Relaxed surfaces of InLuO3 (Ibca)

Miller indices refer to the conventional cell with roughly a = 10.3 Å, b = 10.3 Å, c = 10.3 Å. A slab's termination, or an adsorbate's site, needn't be the most stable one. Unless it was free, the lattice is the bulk crystal's, which may come from another functional.

A (111) slab (24 In, 24 Lu and 72 O atoms), relaxed in r2SCAN:
120
Lattice="14.5157 0 0 7.2705 12.587 0 0 0 23.283" pbc="T T F"
O 14.477 2.028 7.685
O 8.966 11.56 7.704
O 19.998 11.619 7.663
O 3.711 1.933 8.038
O 7.059 8.493 8.026
O 7.008 2.236 8.108
O 10.998 2.315 8.061
O 9.109 5.124 8.135
O 5.546 5.381 8.111
O 12.479 5.001 8.178
O 18.392 8.342 8.171
O 12.649 11.822 8.173
In 14.476 0.01 8.428
Lu 9.041 2.982 8.491
In 5.208 3.302 8.513
Lu 7.421 6.452 8.488
Lu 11.207 0.21 8.584
Lu 1.764 2.797 8.585
In 12.899 3.019 8.738
In 10.865 6.201 8.742
In 8.74 9.671 8.656
Lu 19.967 9.76 8.747
Lu 10.652 12.475 8.733
In 7.105 0.169 8.753
In 3.735 6.364 8.793
O 12.529 7.656 8.837
Lu 12.719 9.78 8.944
Lu 14.148 6.153 8.961
In 16.668 9.234 9.002
O 14.875 10.334 9.039
O 16.105 7.096 9.057
O 9.087 0.734 9.241
O 3.246 4.346 9.315
O 9.305 7.644 9.29
O 14.844 4.158 9.518
O 10.641 10.259 9.489
O 18.037 10.856 9.511
O 1.643 1.033 9.721
O 12.823 0.952 9.739
O 7.254 10.756 9.777
O 5.591 3.18 10.638
O 8.947 3.302 10.6
O 7.136 6.197 10.595
O 6.897 0.081 10.89
O 11.013 6.031 10.905
O 12.581 3.475 11.02
O 3.847 6.592 10.956
O 19.77 9.182 10.999
O 11.196 12.555 10.994
O 14.144 6.439 11.074
O 12.881 9.641 11.075
O 16.457 9.183 11.157
In 8.812 1.172 11.412
Lu 3.821 4.379 11.443
Lu 9.075 7.119 11.421
Lu 14.835 10.627 11.441
Lu 16.256 7.048 11.471
In 12.403 7.573 11.524
In 7.239 4.225 11.642
In 14.497 4.225 11.642
In 10.874 10.519 11.642
In 18.132 10.519 11.642
In 2.075 0.878 11.76
Lu 12.738 1.402 11.812
Lu 10.656 4.071 11.84
Lu 6.914 10.41 11.842
Lu 5.403 1.331 11.862
In 5.666 7.278 11.871
O 19.807 11.854 12.126
O 14.85 2.012 12.209
O 8.867 11.396 12.208
O 10.631 1.858 12.327
O 16.412 4.975 12.263
O 10.553 8.483 12.289
O 16.494 11.855 12.284
O 3.465 2.419 12.378
O 7.581 8.37 12.393
O 8.887 5.271 12.645
O 7.342 2.253 12.688
O 5.531 5.148 12.683
O 16.17 7.498 13.544
O 14.495 10.282 13.506
O 12.835 7.417 13.562
O 14.149 4.292 13.765
O 18.227 10.181 13.772
O 11.107 10.778 13.794
O 5.173 0.806 13.993
O 11.231 4.104 13.968
O 5.39 7.716 14.042
O 12.888 1.354 14.227
O 6.874 10.704 14.244
Lu 14.846 2.297 14.322
Lu 9.029 11.257 14.339
In 19.596 11.803 14.281
O 1.949 0.794 14.446
In 10.743 2.087 14.49
In 3.613 2.249 14.541
In 16.095 5.432 14.545
In 7.373 8.281 14.53
Lu 16.297 11.277 14.536
Lu 11.096 8.562 14.55
In 13.008 11.366 14.628
Lu 12.714 5.653 14.698
Lu 17.787 8.24 14.699
Lu 7.057 1.999 14.796
In 9.27 5.148 14.77
Lu 5.437 5.468 14.792
In 14.518 8.44 14.855
O 10.602 0.109 15.113
O 5.368 3.326 15.148
O 1.999 3.449 15.105
O 9.099 9.215 15.11
O 8.931 3.07 15.172
O 17.995 6.135 15.222
O 7.47 6.215 15.175
O 10.767 6.517 15.245
O 14.689 12.545 15.257
O 14.517 6.422 15.598
O 16.266 9.418 15.62
O 12.783 9.477 15.579

A (111) slab with F added as an adsorbate (1 F, 24 In, 24 Lu and 72 O atoms, net moment 1 μB), relaxed in r2SCAN with the first 71 atoms held:
121
Lattice="14.5157 0 0 -7.2453 12.587 0 0 0 23.283" pbc="T T F"
O -0.039 2.028 6.435
O 5.482 11.619 6.413
O -5.55 11.56 6.454
O 3.711 1.933 6.788
O 10.998 2.315 6.811
O 7.059 8.493 6.776
O 7.008 2.236 6.858
O -2.037 5.001 6.928
O 9.109 5.124 6.885
O 5.546 5.381 6.861
O 3.876 8.342 6.921
O -1.866 11.822 6.923
In 14.476 0.01 7.178
Lu 9.041 2.982 7.241
Lu 7.421 6.452 7.238
Lu 11.207 0.21 7.334
Lu 1.764 2.797 7.335
In 5.208 3.302 7.263
In 8.74 9.671 7.406
In 7.105 0.169 7.503
In -1.617 3.019 7.488
In 10.865 6.201 7.492
In 3.735 6.364 7.543
Lu 5.451 9.76 7.497
Lu -3.863 12.475 7.483
O -1.986 7.656 7.587
Lu -0.368 6.153 7.711
Lu -1.797 9.78 7.694
O 1.59 7.096 7.807
In 2.152 9.234 7.752
O 0.359 10.334 7.789
O 9.087 0.734 7.991
O 9.305 7.644 8.04
O 3.246 4.346 8.065
O -3.875 10.259 8.239
O 0.329 4.158 8.268
O 3.522 10.856 8.261
O 1.643 1.033 8.471
O 12.823 0.952 8.489
O 7.254 10.756 8.527
O 7.136 6.197 9.345
O 5.591 3.18 9.388
O 8.947 3.302 9.35
O 6.897 0.081 9.64
O 11.013 6.031 9.655
O 3.847 6.592 9.706
O 5.254 9.182 9.749
O -3.32 12.555 9.744
O -1.935 3.475 9.77
O -0.372 6.439 9.824
O -1.634 9.641 9.825
O 1.941 9.183 9.907
In 8.812 1.172 10.162
Lu 3.821 4.379 10.193
Lu 1.74 7.048 10.221
Lu 9.075 7.119 10.171
Lu 0.319 10.627 10.191
In -2.113 7.573 10.274
In -0.019 4.225 10.392
In 7.239 4.225 10.392
In -3.642 10.519 10.392
In 3.616 10.519 10.392
In 2.075 0.878 10.51
Lu 5.403 1.331 10.612
Lu 12.738 1.402 10.562
Lu 10.656 4.071 10.59
In 5.666 7.278 10.621
Lu 6.914 10.41 10.592
O 5.291 11.854 10.876
O 0.334 2.012 10.959
O -5.649 11.396 10.958
O 1.93 4.995 10.987
O 1.97 11.849 11.043
O 10.613 1.856 11.078
O 3.469 2.415 11.123
O -3.916 8.448 11.078
O 7.594 8.372 11.144
O 7.332 2.253 11.441
O 5.531 5.155 11.432
O 8.879 5.278 11.395
O -0.062 10.311 12.245
O 1.618 7.495 12.299
O -0.307 4.432 12.43
O -1.629 7.296 12.418
O 3.696 10.181 12.522
O -3.429 10.767 12.541
O 5.147 0.805 12.744
O 11.207 4.076 12.683
O 5.375 7.725 12.785
O 12.846 1.307 12.895
O 6.867 10.669 12.997
In 5.079 11.795 13.026
Lu -5.5 11.277 13.099
Lu 0.19 2.419 13.229
In 1.63 5.412 13.175
O 1.866 0.815 13.275
In 10.76 2.068 13.257
In 3.563 2.224 13.286
In 7.358 8.303 13.282
Lu -3.426 8.508 13.329
Lu 1.771 11.306 13.287
Lu 3.255 8.255 13.447
In -1.553 11.39 13.39
Lu 7.037 2.006 13.546
In 9.225 5.135 13.52
Lu 5.423 5.465 13.539
In -0.041 8.519 13.511
Lu -1.862 5.373 13.636
O 2.002 3.479 13.823
O 10.595 0.092 13.886
O 8.925 3.059 13.917
O 5.341 3.325 13.881
O 7.445 6.224 13.923
O 9.108 9.205 13.859
O 3.462 6.154 13.96
O 10.757 6.456 14.02
O 0.147 12.548 14.007
O 0.002 6.481 14.328
O 1.706 9.423 14.34
O -1.76 9.49 14.324
F -1.168 3.549 14.7

A (111) slab with F added as an adsorbate (1 F, 24 In, 24 Lu and 72 O atoms, net moment 1 μB), relaxed in r2SCAN with the first 71 atoms held:
121
Lattice="14.5157 0 0 -7.2453 12.587 0 0 0 23.283" pbc="T T F"
O -0.039 2.028 6.435
O 5.482 11.619 6.413
O -5.55 11.56 6.454
O 3.711 1.933 6.788
O 10.998 2.315 6.811
O 7.059 8.493 6.776
O 7.008 2.236 6.858
O -2.037 5.001 6.928
O 9.109 5.124 6.885
O 5.546 5.381 6.861
O 3.876 8.342 6.921
O -1.866 11.822 6.923
In 14.476 0.01 7.178
Lu 9.041 2.982 7.241
Lu 7.421 6.452 7.238
Lu 11.207 0.21 7.334
Lu 1.764 2.797 7.335
In 5.208 3.302 7.263
In 8.74 9.671 7.406
In 7.105 0.169 7.503
In -1.617 3.019 7.488
In 10.865 6.201 7.492
In 3.735 6.364 7.543
Lu 5.451 9.76 7.497
Lu -3.863 12.475 7.483
O -1.986 7.656 7.587
Lu -0.368 6.153 7.711
Lu -1.797 9.78 7.694
O 1.59 7.096 7.807
In 2.152 9.234 7.752
O 0.359 10.334 7.789
O 9.087 0.734 7.991
O 9.305 7.644 8.04
O 3.246 4.346 8.065
O -3.875 10.259 8.239
O 0.329 4.158 8.268
O 3.522 10.856 8.261
O 1.643 1.033 8.471
O 12.823 0.952 8.489
O 7.254 10.756 8.527
O 7.136 6.197 9.345
O 5.591 3.18 9.388
O 8.947 3.302 9.35
O 6.897 0.081 9.64
O 11.013 6.031 9.655
O 3.847 6.592 9.706
O 5.254 9.182 9.749
O -3.32 12.555 9.744
O -1.935 3.475 9.77
O -0.372 6.439 9.824
O -1.634 9.641 9.825
O 1.941 9.183 9.907
In 8.812 1.172 10.162
Lu 3.821 4.379 10.193
Lu 1.74 7.048 10.221
Lu 9.075 7.119 10.171
Lu 0.319 10.627 10.191
In -2.113 7.573 10.274
In -0.019 4.225 10.392
In 7.239 4.225 10.392
In -3.642 10.519 10.392
In 3.616 10.519 10.392
In 2.075 0.878 10.51
Lu 5.403 1.331 10.612
Lu 12.738 1.402 10.562
Lu 10.656 4.071 10.59
In 5.666 7.278 10.621
Lu 6.914 10.41 10.592
O 5.291 11.854 10.876
O 0.334 2.012 10.959
O -5.649 11.396 10.958
O -3.951 8.477 11.038
O 1.973 11.854 11.04
O 10.629 1.852 11.073
O 3.459 2.419 11.128
O 1.898 5.02 11.053
O 7.582 8.381 11.188
O 7.349 2.234 11.44
O 5.527 5.062 11.43
O 8.89 5.264 11.39
O -1.686 7.388 12.307
O -0.006 10.252 12.251
O 1.752 7.571 12.381
O -0.382 4.282 12.502
O 3.697 10.173 12.534
O -3.416 10.765 12.546
O 5.347 7.583 12.627
O 5.181 0.782 12.737
O 11.227 4.099 12.712
O 12.885 1.354 12.987
O 6.87 10.725 12.959
In 5.084 11.799 13.05
Lu 0.33 2.306 13.073
Lu -5.5 11.248 13.091
O 1.95 0.796 13.2
In 10.741 2.098 13.239
Lu 1.794 11.301 13.212
In 3.613 2.234 13.293
In 1.634 5.464 13.336
Lu -3.481 8.545 13.303
In 7.192 8.381 13.421
In -1.516 11.339 13.369
Lu 7.061 1.977 13.544
In 9.223 5.177 13.52
Lu 5.458 5.428 13.534
Lu -1.816 5.62 13.45
In -0.043 8.375 13.507
Lu 3.6 8.271 13.67
O 10.58 0.112 13.84
O 2.006 3.463 13.841
O 8.92 3.078 13.913
O 5.373 3.284 13.911
O 7.434 6.242 13.927
O 9.054 9.212 13.857
O 3.52 6.134 14.037
O 10.759 6.501 13.992
O 0.185 12.507 13.99
O 0.006 6.4 14.333
O -1.729 9.44 14.297
O 1.736 9.363 14.338
F 5.384 8.847 14.825

A (111) slab with F added as an adsorbate (1 F, 24 In, 24 Lu and 72 O atoms, net moment 1 μB), relaxed in r2SCAN with the first 71 atoms held:
121
Lattice="14.5157 0 0 -7.2453 12.587 0 0 0 23.283" pbc="T T F"
O -0.039 2.028 6.435
O 5.482 11.619 6.413
O -5.55 11.56 6.454
O 3.711 1.933 6.788
O 10.998 2.315 6.811
O 7.059 8.493 6.776
O 7.008 2.236 6.858
O -2.037 5.001 6.928
O 9.109 5.124 6.885
O 5.546 5.381 6.861
O 3.876 8.342 6.921
O -1.866 11.822 6.923
In 14.476 0.01 7.178
Lu 9.041 2.982 7.241
Lu 7.421 6.452 7.238
Lu 11.207 0.21 7.334
Lu 1.764 2.797 7.335
In 5.208 3.302 7.263
In 8.74 9.671 7.406
In 7.105 0.169 7.503
In -1.617 3.019 7.488
In 10.865 6.201 7.492
In 3.735 6.364 7.543
Lu 5.451 9.76 7.497
Lu -3.863 12.475 7.483
O -1.986 7.656 7.587
Lu -0.368 6.153 7.711
Lu -1.797 9.78 7.694
O 1.59 7.096 7.807
In 2.152 9.234 7.752
O 0.359 10.334 7.789
O 9.087 0.734 7.991
O 9.305 7.644 8.04
O 3.246 4.346 8.065
O -3.875 10.259 8.239
O 0.329 4.158 8.268
O 3.522 10.856 8.261
O 1.643 1.033 8.471
O 12.823 0.952 8.489
O 7.254 10.756 8.527
O 7.136 6.197 9.345
O 5.591 3.18 9.388
O 8.947 3.302 9.35
O 6.897 0.081 9.64
O 11.013 6.031 9.655
O 3.847 6.592 9.706
O 5.254 9.182 9.749
O -3.32 12.555 9.744
O -1.935 3.475 9.77
O -0.372 6.439 9.824
O -1.634 9.641 9.825
O 1.941 9.183 9.907
In 8.812 1.172 10.162
Lu 3.821 4.379 10.193
Lu 1.74 7.048 10.221
Lu 9.075 7.119 10.171
Lu 0.319 10.627 10.191
In -2.113 7.573 10.274
In -0.019 4.225 10.392
In 7.239 4.225 10.392
In -3.642 10.519 10.392
In 3.616 10.519 10.392
In 2.075 0.878 10.51
Lu 5.403 1.331 10.612
Lu 12.738 1.402 10.562
Lu 10.656 4.071 10.59
In 5.666 7.278 10.621
Lu 6.914 10.41 10.592
O 5.291 11.854 10.876
O 0.334 2.012 10.959
O -5.649 11.396 10.958
O 1.897 4.988 11.028
O -3.961 8.44 11.035
O 10.625 1.849 11.074
O 3.483 2.444 11.105
O 7.573 8.366 11.131
O 1.941 11.84 11.07
O 7.355 2.255 11.44
O 5.536 5.159 11.432
O 8.891 5.268 11.392
O -1.65 7.419 12.314
O 1.679 7.517 12.285
O -0.113 10.321 12.316
O -3.312 10.674 12.438
O -0.365 4.295 12.509
O 3.695 10.199 12.524
O 5.173 0.868 12.718
O 11.237 4.101 12.714
O 5.379 7.74 12.786
O 1.941 0.86 12.957
O 12.875 1.351 12.98
O 6.905 10.7 13.05
In 5.099 11.791 13.046
Lu 0.32 2.293 13.061
In 10.742 2.086 13.242
Lu -3.458 8.518 13.229
Lu -5.282 11.312 13.208
In 3.603 2.26 13.278
In 1.6 5.412 13.301
In 7.348 8.362 13.27
Lu 1.737 11.307 13.321
Lu -1.789 5.64 13.447
Lu 7.045 2.025 13.549
In 9.252 5.16 13.516
Lu 5.45 5.49 13.539
Lu 3.292 8.259 13.456
In 0.067 8.403 13.523
In -1.693 11.519 13.546
O 9.13 9.198 13.807
O 10.587 0.105 13.86
O 8.931 3.081 13.923
O 1.988 3.437 13.885
O 5.369 3.354 13.89
O 7.473 6.26 13.907
O 3.483 6.148 13.967
O -3.736 6.507 13.977
O 0.111 12.558 14.062
O 0.02 6.422 14.333
O -1.684 9.458 14.288
O 1.74 9.43 14.363
F -3.627 11.833 14.668

A (111) slab with F added as an adsorbate (1 F, 24 In, 24 Lu and 72 O atoms, net moment 1 μB), relaxed in r2SCAN with the first 71 atoms held:
121
Lattice="14.5157 0 0 -7.2453 12.587 0 0 0 23.283" pbc="T T F"
O -0.039 2.028 6.435
O 5.482 11.619 6.413
O -5.55 11.56 6.454
O 3.711 1.933 6.788
O 10.998 2.315 6.811
O 7.059 8.493 6.776
O 7.008 2.236 6.858
O -2.037 5.001 6.928
O 9.109 5.124 6.885
O 5.546 5.381 6.861
O 3.876 8.342 6.921
O -1.866 11.822 6.923
In 14.476 0.01 7.178
Lu 9.041 2.982 7.241
Lu 7.421 6.452 7.238
Lu 11.207 0.21 7.334
Lu 1.764 2.797 7.335
In 5.208 3.302 7.263
In 8.74 9.671 7.406
In 7.105 0.169 7.503
In -1.617 3.019 7.488
In 10.865 6.201 7.492
In 3.735 6.364 7.543
Lu 5.451 9.76 7.497
Lu -3.863 12.475 7.483
O -1.986 7.656 7.587
Lu -0.368 6.153 7.711
Lu -1.797 9.78 7.694
O 1.59 7.096 7.807
In 2.152 9.234 7.752
O 0.359 10.334 7.789
O 9.087 0.734 7.991
O 9.305 7.644 8.04
O 3.246 4.346 8.065
O -3.875 10.259 8.239
O 0.329 4.158 8.268
O 3.522 10.856 8.261
O 1.643 1.033 8.471
O 12.823 0.952 8.489
O 7.254 10.756 8.527
O 7.136 6.197 9.345
O 5.591 3.18 9.388
O 8.947 3.302 9.35
O 6.897 0.081 9.64
O 11.013 6.031 9.655
O 3.847 6.592 9.706
O 5.254 9.182 9.749
O -3.32 12.555 9.744
O -1.935 3.475 9.77
O -0.372 6.439 9.824
O -1.634 9.641 9.825
O 1.941 9.183 9.907
In 8.812 1.172 10.162
Lu 3.821 4.379 10.193
Lu 1.74 7.048 10.221
Lu 9.075 7.119 10.171
Lu 0.319 10.627 10.191
In -2.113 7.573 10.274
In -0.019 4.225 10.392
In 7.239 4.225 10.392
In -3.642 10.519 10.392
In 3.616 10.519 10.392
In 2.075 0.878 10.51
Lu 5.403 1.331 10.612
Lu 12.738 1.402 10.562
Lu 10.656 4.071 10.59
In 5.666 7.278 10.621
Lu 6.914 10.41 10.592
O 5.291 11.854 10.876
O 0.334 2.012 10.959
O -5.649 11.396 10.958
O 1.897 4.982 11.014
O -3.968 8.493 11.04
O 1.991 11.846 11.037
O 10.611 1.868 11.073
O 3.497 2.442 11.085
O 7.583 8.353 11.134
O 7.359 2.257 11.446
O 5.533 5.143 11.439
O 8.876 5.284 11.401
O -1.694 7.433 12.312
O 1.655 7.515 12.283
O -0.027 10.297 12.255
O -0.372 4.277 12.525
O 3.788 10.233 12.574
O -3.466 10.814 12.577
O 5.217 0.811 12.722
O 11.181 4.139 12.726
O 5.417 7.686 12.803
O 12.728 1.612 12.86
F 6.81 10.335 12.851
O 2.15 0.827 12.975
Lu 0.353 2.164 13.116
Lu -5.558 11.349 13.104
In 5.062 11.921 13.073
In 10.629 2.133 13.241
In 3.645 2.295 13.245
In 1.544 5.393 13.283
In 7.453 8.113 13.262
Lu -3.442 8.598 13.296
Lu 1.777 11.284 13.292
Lu -1.799 5.658 13.436
Lu 3.28 8.237 13.434
In -1.525 11.376 13.375
In 9.284 5.143 13.525
Lu 5.41 5.455 13.544
Lu 7.04 1.98 13.55
In 0.001 8.445 13.595
O 14.173 0.085 13.738
O 9.042 9.266 13.834
O 10.556 0.164 13.868
O 5.371 3.325 13.909
O 1.977 3.412 13.853
O 3.451 6.125 13.948
O 8.883 3.093 13.96
O 7.467 6.137 13.976
O -3.769 6.552 13.985
O 0.172 12.532 14.031
O -0.007 6.434 14.337
O 1.76 9.416 14.35
O -1.74 9.485 14.314

A (111) slab (24 In, 24 Lu and 72 O atoms), relaxed in HSE06+D4 with the first 71 atoms held:
120
Lattice="14.5157 0 0 -7.2453 12.587 0 0 0 23.283" pbc="T T F"
O -0.039 2.028 6.435
O 5.482 11.619 6.413
O -5.55 11.56 6.454
O 3.711 1.933 6.788
O 10.998 2.315 6.811
O 7.059 8.493 6.776
O 7.008 2.236 6.858
O -2.037 5.001 6.928
O 9.109 5.124 6.885
O 5.546 5.381 6.861
O 3.876 8.342 6.921
O -1.866 11.822 6.923
In 14.476 0.01 7.178
Lu 9.041 2.982 7.241
Lu 7.421 6.452 7.238
Lu 11.207 0.21 7.334
Lu 1.764 2.797 7.335
In 5.208 3.302 7.263
In 8.74 9.671 7.406
In 7.105 0.169 7.503
In -1.617 3.019 7.488
In 10.865 6.201 7.492
In 3.735 6.364 7.543
Lu 5.451 9.76 7.497
Lu -3.863 12.475 7.483
O -1.986 7.656 7.587
Lu -0.368 6.153 7.711
Lu -1.797 9.78 7.694
O 1.59 7.096 7.807
In 2.152 9.234 7.752
O 0.359 10.334 7.789
O 9.087 0.734 7.991
O 9.305 7.644 8.04
O 3.246 4.346 8.065
O -3.875 10.259 8.239
O 0.329 4.158 8.268
O 3.522 10.856 8.261
O 1.643 1.033 8.471
O 12.823 0.952 8.489
O 7.254 10.756 8.527
O 7.136 6.197 9.345
O 5.591 3.18 9.388
O 8.947 3.302 9.35
O 6.897 0.081 9.64
O 11.013 6.031 9.655
O 3.847 6.592 9.706
O 5.254 9.182 9.749
O -3.32 12.555 9.744
O -1.935 3.475 9.77
O -0.372 6.439 9.824
O -1.634 9.641 9.825
O 1.941 9.183 9.907
In 8.812 1.172 10.162
Lu 3.821 4.379 10.193
Lu 1.74 7.048 10.221
Lu 9.075 7.119 10.171
Lu 0.319 10.627 10.191
In -2.113 7.573 10.274
In -0.019 4.225 10.392
In 7.239 4.225 10.392
In -3.642 10.519 10.392
In 3.616 10.519 10.392
In 2.075 0.878 10.51
Lu 5.403 1.331 10.612
Lu 12.738 1.402 10.562
Lu 10.656 4.071 10.59
In 5.666 7.278 10.621
Lu 6.914 10.41 10.592
O 5.291 11.854 10.876
O 0.334 2.012 10.959
O -5.649 11.396 10.958
O 1.893 4.976 11.009
O -3.961 8.488 11.022
O 1.984 11.859 11.019
O 10.623 1.857 11.069
O 3.461 2.413 11.119
O 7.576 8.363 11.141
O 7.345 2.252 11.428
O 5.541 5.148 11.422
O 8.885 5.264 11.389
O -0.018 10.286 12.25
O -1.69 7.414 12.297
O 1.65 7.5 12.287
O -0.37 4.292 12.496
O 3.716 10.184 12.508
O -3.403 10.776 12.531
O 5.173 0.799 12.737
O 11.234 4.092 12.714
O 5.404 7.716 12.779
O 12.887 1.357 12.96
O 6.871 10.734 12.984
In 5.083 11.811 13.012
Lu 0.332 2.301 13.062
Lu -5.491 11.258 13.082
O 1.957 0.799 13.186
In 10.742 2.083 13.218
In 3.611 2.247 13.268
In 1.583 5.435 13.271
In 7.39 8.247 13.259
Lu -3.416 8.559 13.279
Lu 1.786 11.277 13.274
Lu -1.802 5.647 13.429
Lu 3.278 8.244 13.43
In -1.502 11.356 13.356
Lu 7.052 1.988 13.534
In 9.271 5.136 13.499
Lu 5.437 5.461 13.528
In 0.012 8.437 13.592
O 10.613 0.114 13.838
O 2.009 3.458 13.821
O 9.089 9.206 13.831
O 8.937 3.067 13.895
O 5.357 3.317 13.873
O 3.479 6.136 13.938
O 7.479 6.202 13.904
O 10.757 6.507 13.962
O 0.166 12.534 13.99
O 0.008 6.422 14.314
O -1.718 9.474 14.301
O 1.752 9.412 14.351

A (111) slab with F added as an adsorbate (1 F, 24 In, 24 Lu and 72 O atoms, net moment 1 μB), relaxed in HSE06+D4 with the first 71 atoms held:
121
Lattice="14.5157 0 0 -7.2453 12.587 0 0 0 23.283" pbc="T T F"
O -0.039 2.028 6.435
O 5.482 11.619 6.413
O -5.55 11.56 6.454
O 3.711 1.933 6.788
O 10.998 2.315 6.811
O 7.059 8.493 6.776
O 7.008 2.236 6.858
O -2.037 5.001 6.928
O 9.109 5.124 6.885
O 5.546 5.381 6.861
O 3.876 8.342 6.921
O -1.866 11.822 6.923
In 14.476 0.01 7.178
Lu 9.041 2.982 7.241
Lu 7.421 6.452 7.238
Lu 11.207 0.21 7.334
Lu 1.764 2.797 7.335
In 5.208 3.302 7.263
In 8.74 9.671 7.406
In 7.105 0.169 7.503
In -1.617 3.019 7.488
In 10.865 6.201 7.492
In 3.735 6.364 7.543
Lu 5.451 9.76 7.497
Lu -3.863 12.475 7.483
O -1.986 7.656 7.587
Lu -0.368 6.153 7.711
Lu -1.797 9.78 7.694
O 1.59 7.096 7.807
In 2.152 9.234 7.752
O 0.359 10.334 7.789
O 9.087 0.734 7.991
O 9.305 7.644 8.04
O 3.246 4.346 8.065
O -3.875 10.259 8.239
O 0.329 4.158 8.268
O 3.522 10.856 8.261
O 1.643 1.033 8.471
O 12.823 0.952 8.489
O 7.254 10.756 8.527
O 7.136 6.197 9.345
O 5.591 3.18 9.388
O 8.947 3.302 9.35
O 6.897 0.081 9.64
O 11.013 6.031 9.655
O 3.847 6.592 9.706
O 5.254 9.182 9.749
O -3.32 12.555 9.744
O -1.935 3.475 9.77
O -0.372 6.439 9.824
O -1.634 9.641 9.825
O 1.941 9.183 9.907
In 8.812 1.172 10.162
Lu 3.821 4.379 10.193
Lu 1.74 7.048 10.221
Lu 9.075 7.119 10.171
Lu 0.319 10.627 10.191
In -2.113 7.573 10.274
In -0.019 4.225 10.392
In 7.239 4.225 10.392
In -3.642 10.519 10.392
In 3.616 10.519 10.392
In 2.075 0.878 10.51
Lu 5.403 1.331 10.612
Lu 12.738 1.402 10.562
Lu 10.656 4.071 10.59
In 5.666 7.278 10.621
Lu 6.914 10.41 10.592
O 5.291 11.854 10.876
O 0.334 2.012 10.959
O -5.649 11.396 10.958
O 1.929 4.991 10.971
O 1.977 11.852 11.027
O 10.605 1.854 11.07
O 3.465 2.409 11.118
O 7.582 8.364 11.139
O -3.92 8.458 11.052
O 7.335 2.253 11.43
O 5.542 5.157 11.422
O 8.876 5.269 11.392
O -0.066 10.332 12.235
O 1.594 7.477 12.3
O -0.282 4.451 12.425
O -1.614 7.315 12.404
O 3.699 10.184 12.509
O -3.422 10.769 12.527
O 5.146 0.8 12.741
O 11.223 4.059 12.669
O 5.38 7.725 12.774
O 12.847 1.312 12.883
O 6.861 10.688 12.992
In 5.083 11.802 13.006
In 1.658 5.39 13.137
Lu -5.5 11.275 13.093
In 10.761 2.067 13.23
Lu 0.197 2.419 13.217
O 1.879 0.816 13.265
In 3.567 2.214 13.266
In 7.362 8.288 13.258
Lu -3.421 8.507 13.3
Lu 1.774 11.314 13.27
Lu 3.25 8.257 13.426
In -1.552 11.39 13.369
Lu 7.036 2.004 13.534
In 9.219 5.131 13.499
Lu 5.427 5.464 13.524
In -0.049 8.534 13.462
Lu -1.872 5.374 13.597
O 2.02 3.474 13.798
O 9.095 9.195 13.828
O 10.607 0.1 13.856
O 8.932 3.065 13.885
O 5.334 3.321 13.856
O 3.461 6.151 13.921
O 7.451 6.223 13.903
O 10.744 6.444 13.978
O 0.142 12.546 13.989
O 0.035 6.477 14.34
O 1.694 9.417 14.305
O -1.75 9.497 14.299
F -1.158 3.565 14.693
